Relaxed structures from a DFT study of N on Ga's site in GaN (P63mc)

They can include metastable forms and reference structures, such as a clean host or a free molecule. Learned potentials proposed many of the starting structures, and made any amorphous part.

A periodic cell (Ga77N79), relaxed in HSE06:
156
Lattice="11.1438 -2.7574 5.1846 -1.592 -8.2721 10.3692 6.3679 -5.5148 -10.3692" pbc="T T T"
N 7.961 -6.413 -8.409
Ga 6.372 -7.337 -7.765
N 9.586 -7.357 -5.819
N 6.375 -7.349 -5.811
N 12.833 -7.336 -5.82
N 4.723 -4.624 -5.74
Ga 6.364 -9.191 -5.199
Ga 4.77 -6.445 -5.154
Ga 7.982 -6.449 -5.153
Ga 11.188 -6.433 -5.187
N 6.364 -3.676 -3.253
N 6.354 -9.208 -3.237
N 9.549 -9.196 -3.23
N 12.738 -9.19 -3.228
N 15.929 -9.17 -3.231
N 7.954 -6.459 -3.2
N 4.773 -6.449 -3.201
N 11.152 -6.441 -3.231
N 3.168 -3.66 -3.197
Ga 4.771 -10.17 -2.664
Ga 7.953 -10.111 -2.602
Ga 11.144 -10.108 -2.592
Ga 14.338 -10.097 -2.595
Ga 6.358 -7.377 -2.579
Ga 9.557 -7.358 -2.586
Ga 12.75 -7.35 -2.591
Ga 4.78 -4.589 -2.606
Ga 7.944 -4.598 -2.61
Ga 15.938 -7.342 -2.526
N 6.036 -12.677 -0.699
N 4.776 -10.491 -0.7
N 7.947 -10.114 -0.644
N 11.132 -10.11 -0.635
N 14.324 -10.117 -0.638
N 3.215 -7.442 -0.63
N 6.328 -7.44 -0.621
N 9.541 -7.362 -0.63
N 12.726 -7.354 -0.633
N 4.756 -4.597 -0.637
N 7.936 -4.62 -0.642
N 11.14 -4.601 -0.636
N 3.121 -1.769 -0.62
N 4.774 -11.951 -0.279
Ga 14.31 -11.953 -0.015
Ga 7.845 -11.918 0.021
Ga 11.096 -11.947 -0.001
Ga 3.215 -9.301 0.017
Ga 6.335 -9.298 0.023
Ga 9.541 -9.196 0.007
Ga 12.734 -9.195 0.001
Ga 7.934 -6.465 -0.002
Ga 4.768 -6.45 0.002
Ga 11.135 -6.44 0.003
Ga 14.313 -6.434 0.034
Ga 3.168 -3.651 -0.002
Ga 6.354 -3.679 -0.006
Ga 9.536 -3.69 -0.02
Ga 1.513 -0.841 0.023
N 14.33 -11.965 1.945
N 1.605 -6.436 1.946
N 9.554 -3.668 1.942
N 9.561 -14.706 1.961
N 7.941 -11.954 1.958
N 11.137 -11.953 1.952
N 3.201 -9.205 1.955
N 6.355 -9.2 1.96
N 9.543 -9.196 1.962
N 12.74 -9.201 1.962
N 4.777 -6.43 1.955
N 7.957 -6.428 1.956
N 11.141 -6.436 1.959
N 3.187 -3.667 1.952
N 6.37 -3.672 1.952
N 4.779 -11.946 2.435
Ga 9.541 -12.866 2.591
Ga 12.733 -12.873 2.577
Ga 7.947 -10.117 2.608
Ga 11.141 -10.114 2.592
Ga 14.332 -10.133 2.598
Ga 3.192 -7.362 2.588
Ga 6.367 -7.355 2.589
Ga 9.547 -7.353 2.592
Ga 12.734 -7.359 2.601
Ga 1.597 -4.593 2.583
Ga 4.779 -4.59 2.589
Ga 7.967 -4.581 2.585
Ga 11.141 -4.593 2.581
Ga 3.184 -1.828 2.592
Ga 6.385 -1.836 2.59
Ga 6.353 -12.858 2.661
Ga 4.778 -10.126 2.659
N 14.659 -15.437 4.48
N 9.573 -12.868 4.545
N 12.751 -12.875 4.533
N 11.154 -10.116 4.546
N 3.185 -7.34 4.545
N 6.392 -7.319 4.547
N 9.56 -7.342 4.547
N 1.597 -4.589 4.54
N 4.801 -4.583 4.547
N 11.149 -4.59 4.537
N 8.025 -4.516 4.545
N 6.426 -12.901 4.629
N 1.595 -10.11 4.558
N 7.964 -10.109 4.56
N 4.781 -10.039 4.627
N 12.743 -7.371 4.554
Ga 4.779 -11.945 5.09
Ga 12.848 -14.678 5.2
Ga 7.98 -11.955 5.211
Ga 11.159 -11.956 5.183
Ga 3.179 -9.174 5.214
Ga 6.38 -9.163 5.208
Ga 9.558 -9.188 5.18
Ga 12.76 -9.224 5.181
Ga 1.59 -6.429 5.169
Ga 4.782 -6.426 5.184
Ga 7.984 -6.39 5.177
Ga 11.154 -6.433 5.184
Ga 3.197 -3.677 5.182
Ga 6.397 -3.66 5.188
Ga 9.636 -3.598 5.199
N 12.758 -14.713 7.138
N 11.158 -11.961 7.135
N 9.557 -9.189 7.134
N 1.572 -6.433 7.131
N 4.761 -6.433 7.144
N 7.956 -6.418 7.13
N 11.151 -6.42 7.135
N 7.97 -11.954 7.16
N 3.164 -9.18 7.165
N 6.371 -9.178 7.157
Ga -0.053 -7.323 7.706
Ga 9.56 -12.873 7.779
Ga 12.753 -12.877 7.789
Ga 1.572 -10.091 7.791
Ga 4.768 -10.117 7.757
Ga 7.956 -10.112 7.764
Ga 11.156 -10.117 7.753
Ga 3.16 -7.345 7.784
Ga 6.362 -7.342 7.775
Ga 9.552 -7.34 7.752
N 4.747 -10.106 9.726
N 7.937 -10.121 9.71
N 11.152 -10.116 9.701
N 3.084 -7.335 9.743
N 6.332 -7.349 9.731
N 9.542 -7.341 9.701
Ga 6.349 -9.195 10.349
Ga 9.545 -9.195 10.274
Ga 11.142 -11.949 10.358
Ga 3.159 -9.179 10.374
N 9.548 -9.193 12.191
N 11.131 -11.933 12.319
N 6.378 -9.195 12.311
Ga 8.006 -10.085 12.884

A periodic cell (Ga77N79, charge +3, net moment 1 μB), relaxed in HSE06:
156
Lattice="11.1438 -2.7574 5.1846 -1.592 -8.2721 10.3692 6.3679 -5.5148 -10.3692" pbc="T T T"
N 7.951 -6.416 -8.418
Ga 6.413 -7.314 -7.732
N 4.437 -4.792 -6.357
N 12.758 -7.36 -5.79
N 6.374 -7.342 -5.822
N 9.554 -7.35 -5.824
Ga 6.371 -9.211 -5.184
Ga 4.748 -6.539 -5.236
Ga 7.978 -6.44 -5.163
Ga 11.151 -6.439 -5.19
N 4.771 -6.411 -3.307
N 3.199 -3.693 -3.302
N 6.376 -3.675 -3.254
N 6.368 -9.176 -3.243
N 9.538 -9.189 -3.234
N 12.682 -9.226 -3.23
N 7.967 -6.426 -3.23
N 11.158 -6.438 -3.233
N 15.741 -8.842 -3.09
N 14.543 -6.762 -3.09
Ga 14.192 -10.172 -2.551
Ga 4.784 -10.099 -2.608
Ga 7.949 -10.109 -2.594
Ga 11.084 -10.148 -2.58
Ga 9.539 -7.363 -2.582
Ga 6.366 -7.342 -2.608
Ga 4.773 -4.597 -2.612
Ga 7.985 -4.603 -2.572
Ga 12.618 -7.446 -2.549
N 15.352 -7.682 -2.441
N 6.394 -12.869 -0.658
N 4.789 -10.086 -0.659
N 3.184 -7.351 -0.651
N 6.362 -7.336 -0.658
N 4.773 -4.592 -0.667
N 3.177 -1.845 -0.65
N 7.958 -10.107 -0.641
N 11.126 -10.126 -0.632
N 14.28 -10.146 -0.636
N 9.539 -7.353 -0.634
N 12.681 -7.378 -0.633
N 7.958 -4.589 -0.635
N 11.142 -4.599 -0.631
Ga 4.818 -11.923 -0.078
Ga 11.141 -11.964 0.013
Ga 14.311 -11.995 0.017
Ga 7.975 -11.943 -0.009
Ga 3.2 -9.188 -0.014
Ga 6.378 -9.172 -0.015
Ga 9.542 -9.193 0.009
Ga 12.694 -9.216 0.033
Ga 4.772 -6.428 -0.01
Ga 7.949 -6.427 0.002
Ga 11.098 -6.422 0.027
Ga 14.222 -6.408 -0.046
Ga 3.182 -3.677 -0.006
Ga 6.362 -3.68 0.004
Ga 9.549 -3.673 0.006
Ga 1.599 -0.908 -0.014
N 5.023 -11.803 1.854
N 6.392 -9.162 1.946
N 1.582 -6.422 1.946
N 4.77 -6.432 1.943
N 3.173 -3.673 1.946
N 9.552 -14.712 1.96
N 11.163 -11.956 1.97
N 14.323 -11.95 1.963
N 7.994 -11.939 1.952
N 3.19 -9.201 1.95
N 9.563 -9.186 1.961
N 12.73 -9.191 1.965
N 7.967 -6.419 1.959
N 11.144 -6.421 1.973
N 6.362 -3.679 1.962
N 9.551 -3.672 1.963
Ga 6.438 -12.877 2.592
Ga 9.576 -12.873 2.591
Ga 12.743 -12.882 2.612
Ga 7.975 -10.099 2.588
Ga 11.141 -10.118 2.606
Ga 14.324 -10.107 2.582
Ga 4.801 -10.038 2.59
Ga 9.552 -7.351 2.6
Ga 12.732 -7.353 2.588
Ga 3.179 -7.331 2.587
Ga 6.374 -7.325 2.585
Ga 1.579 -4.579 2.585
Ga 4.764 -4.596 2.587
Ga 7.96 -4.585 2.596
Ga 11.134 -4.584 2.612
Ga 3.193 -1.847 2.591
Ga 6.371 -1.844 2.595
N 14.373 -15.598 4.522
N 6.39 -12.875 4.538
N 9.573 -12.878 4.549
N 4.778 -10.086 4.536
N 7.965 -10.109 4.547
N 3.184 -7.359 4.537
N 6.373 -7.33 4.542
N 12.728 -7.339 4.541
N 1.587 -4.592 4.534
N 4.764 -4.598 4.541
N 12.755 -12.916 4.603
N 1.6 -10.114 4.553
N 11.151 -10.129 4.56
N 9.555 -7.351 4.555
N 7.968 -4.571 4.579
N 11.11 -4.559 4.602
Ga 12.787 -14.768 5.154
Ga 11.166 -11.967 5.194
Ga 8.024 -11.938 5.192
Ga 3.184 -9.174 5.208
Ga 9.567 -9.192 5.188
Ga 12.736 -9.185 5.175
Ga 6.41 -9.143 5.188
Ga 1.594 -6.432 5.178
Ga 4.769 -6.432 5.183
Ga 7.972 -6.425 5.177
Ga 11.135 -6.418 5.185
Ga 3.176 -3.679 5.182
Ga 6.343 -3.693 5.18
Ga 9.525 -3.601 5.153
Ga 5.045 -11.792 5.256
N 7.977 -11.953 7.139
N 3.184 -9.197 7.142
N 6.375 -9.197 7.135
N 9.566 -9.199 7.143
N 4.771 -6.451 7.135
N 1.599 -6.43 7.129
N 7.968 -6.427 7.135
N 11.106 -6.364 7.145
N 11.19 -12.016 7.153
Ga 9.563 -12.876 7.794
Ga 12.795 -12.849 7.828
Ga 1.593 -10.118 7.766
Ga 4.775 -10.089 7.796
Ga 7.971 -10.111 7.786
Ga 11.158 -10.126 7.776
Ga 0.016 -7.353 7.76
Ga 3.176 -7.356 7.784
Ga 6.356 -7.364 7.782
Ga 9.555 -7.357 7.785
N 4.772 -10.117 9.733
N 7.962 -10.11 9.736
N 11.151 -10.119 9.726
N 3.188 -7.361 9.734
N 6.36 -7.367 9.729
N 9.55 -7.351 9.732
Ga 11.125 -11.94 10.381
Ga 3.179 -9.197 10.369
Ga 6.364 -9.202 10.373
Ga 9.559 -9.195 10.362
N 11.142 -11.959 12.329
N 6.368 -9.195 12.332
N 9.568 -9.184 12.315
Ga 7.976 -10.1 12.921

A periodic cell (Ga77N79, charge -2, net moment 2 μB), relaxed in HSE06:
156
Lattice="11.1438 -2.7574 5.1846 -1.592 -8.2721 10.3692 6.3679 -5.5148 -10.3692" pbc="T T T"
N 7.957 -6.453 -8.41
Ga 6.397 -7.374 -7.734
N 6.372 -7.362 -5.794
N 9.541 -7.363 -5.825
N 12.697 -7.339 -5.832
N 4.734 -4.625 -5.805
Ga 6.377 -9.197 -5.169
Ga 4.769 -6.441 -5.17
Ga 7.958 -6.434 -5.167
Ga 11.107 -6.426 -5.188
N 6.362 -3.683 -3.266
N 6.381 -9.196 -3.24
N 9.556 -9.189 -3.229
N 12.739 -9.193 -3.223
N 4.777 -6.45 -3.216
N 7.96 -6.44 -3.214
N 11.139 -6.435 -3.231
N 3.182 -3.677 -3.222
N 15.912 -9.272 -3.139
Ga 7.954 -10.118 -2.585
Ga 11.139 -10.11 -2.589
Ga 6.368 -7.374 -2.568
Ga 9.547 -7.355 -2.582
Ga 12.736 -7.353 -2.586
Ga 15.952 -7.362 -2.628
Ga 4.783 -4.602 -2.604
Ga 7.947 -4.593 -2.609
Ga 4.782 -10.117 -2.53
Ga 14.308 -10.135 -2.549
N 6.567 -12.991 -0.719
N 4.774 -9.938 -0.69
N 7.97 -10.108 -0.638
N 11.146 -10.099 -0.637
N 14.314 -10.123 -0.611
N 12.731 -7.352 -0.636
N 3.167 -7.331 -0.631
N 6.403 -7.331 -0.622
N 9.558 -7.348 -0.63
N 4.796 -4.612 -0.641
N 7.971 -4.581 -0.644
N 11.145 -4.597 -0.644
N 3.205 -1.889 -0.629
Ga 7.924 -11.966 -0.012
Ga 14.333 -11.96 0.011
Ga 11.152 -11.94 -0.001
Ga 3.22 -9.213 -0.014
Ga 6.334 -9.226 -0.007
Ga 9.538 -9.195 0.001
Ga 12.732 -9.19 0.013
Ga 4.785 -6.457 -0.012
Ga 7.966 -6.421 0.004
Ga 11.145 -6.434 0.004
Ga 14.33 -6.438 0.009
Ga 3.206 -3.699 -0.002
Ga 6.371 -3.676 -0.009
Ga 1.602 -0.895 -0.009
N 9.542 -14.703 1.947
N 14.319 -11.957 1.941
N 7.962 -11.947 1.956
N 11.133 -11.931 1.952
N 3.175 -9.185 1.953
N 6.372 -9.18 1.961
N 9.543 -9.184 1.958
N 12.734 -9.193 1.961
N 1.592 -6.439 1.954
N 4.78 -6.432 1.953
N 7.969 -6.41 1.967
N 11.143 -6.437 1.955
N 3.195 -3.688 1.958
N 6.378 -3.669 1.957
N 9.564 -3.655 1.952
N 4.772 -11.949 2.23
Ga 6.339 -12.858 2.562
Ga 9.538 -12.859 2.581
Ga 12.727 -12.844 2.584
Ga 4.773 -10.138 2.565
Ga 7.942 -10.118 2.584
Ga 11.134 -10.099 2.592
Ga 14.331 -10.13 2.61
Ga 3.19 -7.363 2.583
Ga 6.372 -7.356 2.582
Ga 12.742 -7.356 2.596
Ga 9.551 -7.349 2.593
Ga 1.605 -4.607 2.595
Ga 4.787 -4.599 2.592
Ga 7.978 -4.571 2.601
Ga 11.156 -4.594 2.597
Ga 3.177 -1.838 2.582
Ga 6.359 -1.824 2.576
N 14.125 -15.261 4.283
N 9.541 -12.86 4.546
N 12.681 -12.778 4.534
N 1.592 -10.114 4.542
N 7.948 -10.109 4.55
N 11.12 -10.078 4.547
N 12.758 -7.381 4.546
N 3.186 -7.345 4.539
N 6.368 -7.344 4.545
N 11.199 -4.698 4.543
N 1.602 -4.596 4.541
N 4.795 -4.588 4.55
N 6.392 -12.893 4.572
N 4.767 -10.073 4.573
N 9.547 -7.352 4.552
N 7.985 -4.581 4.563
N 14.926 -15.894 5.021
Ga 4.766 -11.954 5.09
Ga 12.592 -14.567 5.199
Ga 7.944 -11.951 5.184
Ga 11.108 -11.903 5.183
Ga 3.181 -9.184 5.189
Ga 6.354 -9.19 5.183
Ga 9.528 -9.186 5.184
Ga 12.74 -9.204 5.185
Ga 11.181 -6.495 5.19
Ga 1.598 -6.433 5.183
Ga 4.773 -6.431 5.182
Ga 7.95 -6.441 5.183
Ga 3.19 -3.679 5.187
Ga 6.383 -3.659 5.195
Ga 9.636 -3.919 5.321
N 12.723 -14.711 7.12
N 11.138 -11.95 7.138
N 7.96 -11.945 7.145
N 3.167 -9.184 7.144
N 6.364 -9.192 7.143
N 9.548 -9.192 7.138
N 11.155 -6.454 7.143
N 1.601 -6.424 7.113
N 4.771 -6.431 7.134
N 7.954 -6.443 7.135
Ga 4.758 -10.124 7.747
Ga 9.549 -12.868 7.774
Ga 12.749 -12.866 7.775
Ga 1.578 -10.104 7.796
Ga 7.955 -10.109 7.775
Ga 11.147 -10.113 7.77
Ga 0.006 -7.355 7.819
Ga 6.357 -7.354 7.767
Ga 9.554 -7.352 7.772
Ga 3.166 -7.347 7.794
N 4.767 -10.119 9.707
N 7.963 -10.098 9.731
N 11.155 -10.114 9.713
N 3.23 -7.344 9.737
N 6.377 -7.338 9.71
N 9.561 -7.342 9.715
Ga 3.169 -9.183 10.35
Ga 6.339 -9.175 10.316
Ga 9.579 -9.177 10.345
Ga 11.148 -11.951 10.367
Ga 7.967 -11.946 10.354
N 11.137 -11.963 12.3
N 6.318 -9.153 12.255
N 9.584 -9.175 12.271
Ga 7.954 -10.036 12.765

A periodic cell (Ga77N79, charge -1, net moment 1 μB), relaxed in HSE06:
156
Lattice="11.1438 -2.7574 5.1846 -1.592 -8.2721 10.3692 6.3679 -5.5148 -10.3692" pbc="T T T"
N 7.977 -6.444 -8.408
Ga 6.381 -7.329 -7.773
N 6.365 -7.355 -5.812
N 9.569 -7.372 -5.817
N 12.76 -7.337 -5.829
N 4.693 -4.636 -5.75
Ga 6.366 -9.195 -5.186
Ga 7.973 -6.456 -5.157
Ga 4.765 -6.445 -5.157
Ga 11.144 -6.43 -5.186
N 6.367 -3.682 -3.291
N 6.344 -9.224 -3.218
N 9.547 -9.2 -3.225
N 12.736 -9.182 -3.228
N 15.933 -9.153 -3.241
N 4.772 -6.459 -3.206
N 7.945 -6.468 -3.199
N 11.136 -6.437 -3.228
N 3.173 -3.677 -3.203
Ga 4.745 -10.179 -2.654
Ga 7.953 -10.135 -2.592
Ga 11.144 -10.111 -2.591
Ga 14.342 -10.086 -2.602
Ga 6.352 -7.39 -2.575
Ga 9.546 -7.364 -2.582
Ga 12.732 -7.345 -2.584
Ga 4.793 -4.594 -2.623
Ga 7.934 -4.599 -2.624
Ga 15.916 -7.334 -2.537
N 6.534 -12.967 -0.713
N 4.565 -10.376 -0.691
N 7.936 -10.142 -0.638
N 11.136 -10.106 -0.635
N 14.321 -10.116 -0.645
N 6.322 -7.465 -0.619
N 3.174 -7.38 -0.637
N 9.536 -7.37 -0.628
N 12.713 -7.348 -0.631
N 4.788 -4.634 -0.648
N 7.948 -4.631 -0.646
N 11.135 -4.603 -0.634
N 3.211 -1.885 -0.622
N 4.292 -11.673 -0.095
Ga 7.944 -12.001 -0.006
Ga 14.329 -11.951 -0.017
Ga 11.156 -11.948 0
Ga 6.305 -9.339 0.014
Ga 9.525 -9.21 0.004
Ga 12.731 -9.188 -0.002
Ga 4.771 -6.463 -0.002
Ga 7.927 -6.477 -0.005
Ga 11.124 -6.439 0.009
Ga 14.306 -6.433 0.035
Ga 3.203 -3.7 -0.002
Ga 6.366 -3.691 -0.014
Ga 9.538 -3.689 -0.01
Ga 1.628 -0.884 -0.004
N 14.319 -11.957 1.938
N 1.593 -6.429 1.949
N 6.372 -3.676 1.949
N 9.561 -14.709 1.953
N 7.97 -11.956 1.959
N 11.142 -11.939 1.954
N 3.178 -9.19 1.953
N 6.346 -9.211 1.95
N 9.534 -9.19 1.96
N 12.73 -9.192 1.957
N 4.776 -6.44 1.953
N 7.953 -6.425 1.955
N 11.134 -6.43 1.963
N 3.195 -3.69 1.957
N 9.555 -3.649 1.959
Ga 6.386 -12.88 2.621
Ga 9.55 -12.868 2.589
Ga 12.723 -12.861 2.582
N 4.79 -11.952 2.603
Ga 7.943 -10.131 2.597
Ga 11.132 -10.105 2.591
Ga 14.321 -10.122 2.592
Ga 3.183 -7.353 2.594
Ga 6.367 -7.363 2.584
Ga 12.731 -7.35 2.601
Ga 9.544 -7.349 2.591
Ga 1.594 -4.588 2.587
Ga 4.785 -4.6 2.592
Ga 7.971 -4.576 2.59
Ga 11.153 -4.579 2.589
Ga 3.191 -1.845 2.59
Ga 6.376 -1.835 2.579
Ga 4.763 -10.109 2.65
N 14.449 -15.309 4.487
N 9.554 -12.866 4.549
N 12.682 -12.833 4.537
N 11.129 -10.092 4.547
N 3.188 -7.336 4.542
N 6.401 -7.311 4.542
N 9.557 -7.327 4.546
N 1.594 -4.589 4.542
N 4.801 -4.589 4.549
N 11.157 -4.56 4.542
N 8.027 -4.495 4.549
N 6.446 -12.922 4.615
N 1.596 -10.111 4.553
N 7.956 -10.103 4.555
N 4.778 -10.009 4.621
N 12.731 -7.353 4.554
Ga 4.782 -11.949 4.975
Ga 12.712 -14.64 5.199
Ga 7.966 -11.95 5.208
Ga 14.261 -11.962 5.201
Ga 11.111 -11.926 5.188
Ga 3.175 -9.169 5.219
Ga 6.379 -9.155 5.208
Ga 9.539 -9.169 5.181
Ga 12.727 -9.189 5.183
Ga 1.596 -6.429 5.177
Ga 4.787 -6.43 5.183
Ga 7.987 -6.371 5.176
Ga 11.149 -6.401 5.183
Ga 3.195 -3.686 5.187
Ga 6.387 -3.655 5.187
Ga 9.645 -3.545 5.19
N 12.73 -14.7 7.138
N 11.139 -11.95 7.141
N 9.552 -9.181 7.136
N 1.611 -6.433 7.111
N 4.783 -6.431 7.136
N 7.968 -6.409 7.129
N 11.147 -6.416 7.136
N 7.963 -11.947 7.16
N 3.172 -9.185 7.164
N 6.38 -9.176 7.157
Ga 4.774 -10.133 7.74
Ga 9.546 -12.87 7.785
Ga 12.736 -12.867 7.792
Ga 1.585 -10.108 7.803
Ga 7.96 -10.109 7.776
Ga 11.147 -10.109 7.764
Ga 0.033 -7.374 7.806
Ga 3.184 -7.35 7.795
Ga 6.375 -7.339 7.773
Ga 9.556 -7.338 7.764
N 4.784 -10.13 9.714
N 7.96 -10.12 9.726
N 11.159 -10.119 9.706
N 3.234 -7.356 9.74
N 6.379 -7.351 9.724
N 9.555 -7.355 9.716
Ga 6.362 -9.194 10.342
Ga 9.569 -9.206 10.325
Ga 11.144 -11.955 10.365
Ga 3.191 -9.198 10.355
N 11.146 -11.968 12.298
N 6.368 -9.18 12.301
N 9.595 -9.22 12.252
Ga 7.998 -10.055 12.892

A periodic cell (Ga77N79, charge +2), relaxed in HSE06:
156
Lattice="11.1438 -2.7574 5.1846 -1.592 -8.2721 10.3692 6.3679 -5.5148 -10.3692" pbc="T T T"
N 7.959 -6.406 -8.419
Ga 6.414 -7.29 -7.742
N 4.401 -4.814 -6.358
N 12.763 -7.358 -5.789
N 6.374 -7.338 -5.827
N 9.557 -7.349 -5.824
Ga 6.371 -9.206 -5.186
Ga 4.746 -6.542 -5.24
Ga 7.98 -6.426 -5.176
Ga 11.155 -6.438 -5.192
N 4.771 -6.411 -3.309
N 3.199 -3.693 -3.305
N 6.377 -3.675 -3.265
N 6.367 -9.176 -3.245
N 9.535 -9.19 -3.235
N 12.674 -9.232 -3.228
N 7.966 -6.426 -3.235
N 11.157 -6.439 -3.233
N 15.72 -8.857 -3.088
N 14.52 -6.774 -3.087
Ga 14.192 -10.17 -2.552
Ga 4.787 -10.108 -2.592
Ga 7.946 -10.11 -2.59
Ga 11.081 -10.149 -2.58
Ga 9.538 -7.362 -2.585
Ga 12.62 -7.448 -2.55
Ga 6.368 -7.344 -2.609
Ga 4.777 -4.595 -2.618
Ga 7.986 -4.601 -2.581
N 15.333 -7.693 -2.437
N 6.391 -12.866 -0.657
N 4.791 -10.09 -0.657
N 3.186 -7.35 -0.652
N 6.363 -7.335 -0.661
N 4.775 -4.591 -0.67
N 3.179 -1.844 -0.653
N 14.274 -10.153 -0.633
N 7.958 -10.107 -0.641
N 11.123 -10.128 -0.631
N 9.537 -7.352 -0.635
N 12.672 -7.38 -0.63
N 7.961 -4.587 -0.641
N 11.145 -4.598 -0.633
Ga 14.219 -6.41 -0.051
Ga 11.14 -11.967 0.015
Ga 14.312 -11.999 0.02
Ga 4.827 -11.918 0.046
Ga 7.967 -11.945 0.005
Ga 3.211 -9.193 -0.007
Ga 6.373 -9.178 -0.002
Ga 9.538 -9.194 0.011
Ga 12.691 -9.219 0.034
Ga 4.775 -6.429 -0.011
Ga 7.948 -6.426 0.003
Ga 11.096 -6.422 0.027
Ga 3.184 -3.673 -0.007
Ga 6.364 -3.678 0.001
Ga 1.6 -0.897 -0.008
N 4.889 -11.879 1.916
N 1.589 -6.419 1.946
N 4.774 -6.424 1.942
N 3.176 -3.666 1.945
N 9.56 -14.712 1.958
N 11.172 -11.958 1.971
N 14.329 -11.953 1.964
N 8.012 -11.942 1.957
N 3.203 -9.198 1.95
N 9.567 -9.183 1.962
N 12.732 -9.192 1.967
N 6.398 -9.144 1.951
N 7.971 -6.41 1.959
N 11.146 -6.418 1.974
N 6.366 -3.676 1.961
N 9.556 -3.667 1.959
Ga 6.363 -12.813 2.548
Ga 4.818 -10.135 2.546
Ga 9.572 -12.869 2.589
Ga 12.748 -12.884 2.616
Ga 7.966 -10.103 2.578
Ga 11.141 -10.121 2.606
Ga 14.327 -10.111 2.582
Ga 12.733 -7.353 2.588
Ga 3.19 -7.343 2.583
Ga 6.376 -7.329 2.583
Ga 9.551 -7.35 2.599
Ga 1.582 -4.574 2.582
Ga 4.766 -4.591 2.586
Ga 7.966 -4.58 2.598
Ga 11.136 -4.579 2.613
Ga 3.188 -1.83 2.588
Ga 6.376 -1.841 2.597
N 14.382 -15.594 4.517
N 6.402 -12.871 4.532
N 1.604 -10.117 4.549
N 4.787 -10.078 4.53
N 7.97 -10.106 4.545
N 3.185 -7.357 4.537
N 6.376 -7.323 4.544
N 12.73 -7.337 4.541
N 1.588 -4.591 4.533
N 4.765 -4.595 4.54
N 9.582 -12.878 4.55
N 12.76 -12.918 4.604
N 11.155 -10.129 4.561
N 9.558 -7.349 4.555
N 7.972 -4.567 4.581
N 11.111 -4.557 4.601
Ga 12.803 -14.772 5.162
Ga 11.173 -11.97 5.194
Ga 8.023 -11.94 5.179
Ga 5.053 -11.788 5.233
Ga 3.197 -9.178 5.196
Ga 9.568 -9.192 5.184
Ga 12.74 -9.185 5.176
Ga 6.407 -9.144 5.175
Ga 1.596 -6.432 5.178
Ga 4.771 -6.431 5.181
Ga 7.974 -6.421 5.176
Ga 11.137 -6.412 5.185
Ga 3.177 -3.676 5.181
Ga 6.346 -3.691 5.182
Ga 9.531 -3.585 5.161
N 7.983 -11.952 7.135
N 3.185 -9.197 7.136
N 6.379 -9.196 7.13
N 9.573 -9.197 7.141
N 4.769 -6.453 7.135
N 1.597 -6.43 7.127
N 7.968 -6.428 7.135
N 11.108 -6.356 7.146
N 11.198 -12.02 7.154
Ga 9.568 -12.875 7.79
Ga 12.817 -12.861 7.818
Ga 1.594 -10.115 7.763
Ga 4.777 -10.091 7.787
Ga 7.974 -10.11 7.779
Ga 11.166 -10.128 7.772
Ga 3.173 -7.358 7.783
Ga 6.357 -7.366 7.779
Ga 9.559 -7.353 7.782
Ga 0.01 -7.348 7.775
N 4.775 -10.117 9.728
N 7.965 -10.109 9.73
N 11.154 -10.119 9.722
N 3.189 -7.361 9.733
N 6.36 -7.369 9.728
N 9.552 -7.35 9.728
Ga 7.96 -11.942 10.373
Ga 11.131 -11.94 10.378
Ga 3.181 -9.196 10.368
Ga 6.366 -9.203 10.372
Ga 9.563 -9.195 10.36
N 11.144 -11.956 12.326
N 6.373 -9.196 12.329
N 9.571 -9.183 12.306
Ga 7.986 -10.094 12.935
